Relaxed structures: Cmce Ba5Sb4(100) on Fm-3m Xe(100)

1 cell of Ba5Sb4(100) on 4 of Xe(100), with [001] along [011]; the film is strained by −4.5% and −5.0% in the plane and +3.2% along its normal. The learned potential PET-MAD placed the film on the substrate, for up to three pairs of terminations. DFT then relaxed up to 6 Å on each side of the interface, with the rest of the substrate held and the rest of the film rigid, and the same atoms of each slab alone.

The interface (30 Ba, 24 Sb and 24 Xe atoms), relaxed in r2SCAN+rVV10:
78
Lattice="8.6563 0 0 0 8.6563 0 0 0 60.48" pbc="T T F"
Xe 2.141 2.17 7.908
Xe 6.469 2.17 7.908
Xe 2.141 6.498 7.908
Xe 6.469 6.498 7.908
Xe 4.317 4.323 11.066
Xe 8.645 4.323 11.066
Xe 4.317 8.651 11.066
Xe 8.645 8.651 11.066
Xe 2.164 2.164 14.186
Xe 6.492 2.164 14.186
Xe 2.164 6.492 14.186
Xe 6.492 6.492 14.186
Xe 0 0 17.246
Xe 4.328 0 17.246
Xe 0 4.328 17.246
Xe 4.328 4.328 17.246
Xe 2.176 2.125 20.36
Xe 6.5 2.122 20.428
Xe 2.158 6.449 20.425
Xe 6.483 6.455 20.358
Xe 4.105 0.13 23.606
Xe 0.216 4.024 23.605
Xe 4.558 4.464 23.603
Xe 8.45 8.354 23.602
Sb 6.479 1.996 27.028
Sb 2.151 6.324 27.028
Ba 3.646 0.5 27.879
Ba 0.66 3.486 27.874
Ba 4.987 4.83 27.874
Ba 7.973 7.817 27.879
Sb 1.151 0.991 30.539
Sb 3.151 2.992 30.539
Sb 7.479 5.321 30.538
Sb 5.479 7.322 30.539
Ba 6.479 1.994 30.595
Ba 2.151 6.319 30.591
Ba 3.588 0.523 33.237
Ba 0.715 3.459 33.239
Ba 5.04 4.861 33.239
Ba 7.919 7.784 33.237
Sb 6.479 1.993 34.242
Sb 2.152 6.32 34.245
Sb 2.152 1.992 36.047
Sb 6.478 6.321 36.053
Ba 5.039 0.531 37.057
Ba 7.923 3.457 37.06
Ba 3.588 4.852 37.059
Ba 0.713 7.789 37.055
Sb 7.491 1 39.745
Ba 2.151 1.99 39.743
Sb 5.467 2.987 39.744
Sb 1.155 5.312 39.741
Ba 6.48 6.322 39.743
Sb 3.147 7.327 39.744
Ba 5.04 0.533 42.431
Ba 7.919 3.456 42.429
Ba 3.588 4.851 42.429
Ba 0.715 7.787 42.431
Sb 2.152 1.992 43.438
Sb 6.479 6.321 43.434
Sb 6.478 1.992 45.246
Sb 2.152 6.321 45.24
Ba 0.713 3.461 46.247
Ba 5.039 4.859 46.249
Ba 3.588 0.524 46.252
Ba 7.923 7.785 46.252
Sb 1.148 0.988 48.944
Ba 6.479 1.992 48.874
Sb 3.157 2.995 48.949
Sb 7.483 5.317 48.949
Ba 2.151 6.317 48.879
Sb 5.478 7.326 48.949
Ba 3.672 0.471 51.551
Ba 0.628 3.512 51.557
Ba 4.96 4.799 51.551
Ba 8.002 7.841 51.56
Sb 6.479 1.991 52.524
Sb 2.155 6.318 52.52

The strained slab of Cmce Ba5Sb4(100) alone (30 Ba and 24 Sb atoms), relaxed in r2SCAN+rVV10:
54
Lattice="8.6563 0 0 0 8.6563 0 0 0 40.32" pbc="T T F"
Sb 6.476 1.979 7.414
Sb 2.15 6.307 7.414
Ba 3.653 0.474 8.311
Ba 0.642 3.485 8.314
Ba 4.971 4.801 8.314
Ba 7.981 7.812 8.309
Sb 1.148 0.977 10.959
Ba 6.477 1.979 11.005
Sb 3.149 2.979 10.959
Sb 7.478 5.307 10.958
Ba 2.149 6.306 11.002
Sb 5.476 7.308 10.957
Ba 3.586 0.511 13.653
Ba 0.712 3.446 13.655
Ba 5.038 4.849 13.655
Ba 7.917 7.772 13.653
Sb 6.477 1.981 14.658
Sb 2.149 6.308 14.662
Sb 2.15 1.98 16.463
Sb 6.475 6.308 16.469
Ba 5.037 0.519 17.473
Ba 7.92 3.444 17.476
Ba 3.585 4.84 17.476
Ba 0.711 7.776 17.471
Sb 7.488 0.988 20.161
Ba 2.149 1.978 20.16
Sb 5.465 2.975 20.16
Sb 1.153 5.3 20.157
Ba 6.478 6.31 20.16
Sb 3.145 7.315 20.16
Ba 5.038 0.52 22.847
Ba 7.917 3.444 22.845
Ba 3.586 4.839 22.845
Ba 0.712 7.775 22.847
Sb 2.149 1.979 23.854
Sb 6.477 6.309 23.85
Sb 6.475 1.98 25.662
Sb 2.15 6.308 25.656
Ba 3.585 0.512 26.668
Ba 0.711 3.448 26.663
Ba 5.037 4.847 26.665
Ba 7.92 7.773 26.668
Ba 6.477 1.98 29.291
Ba 2.149 6.305 29.295
Sb 1.146 0.976 29.36
Sb 3.154 2.983 29.365
Sb 7.481 5.305 29.365
Sb 5.476 7.314 29.365
Ba 3.67 0.459 31.967
Ba 0.626 3.5 31.973
Ba 4.958 4.787 31.967
Ba 8 7.829 31.977
Sb 6.477 1.979 32.94
Sb 2.153 6.306 32.936
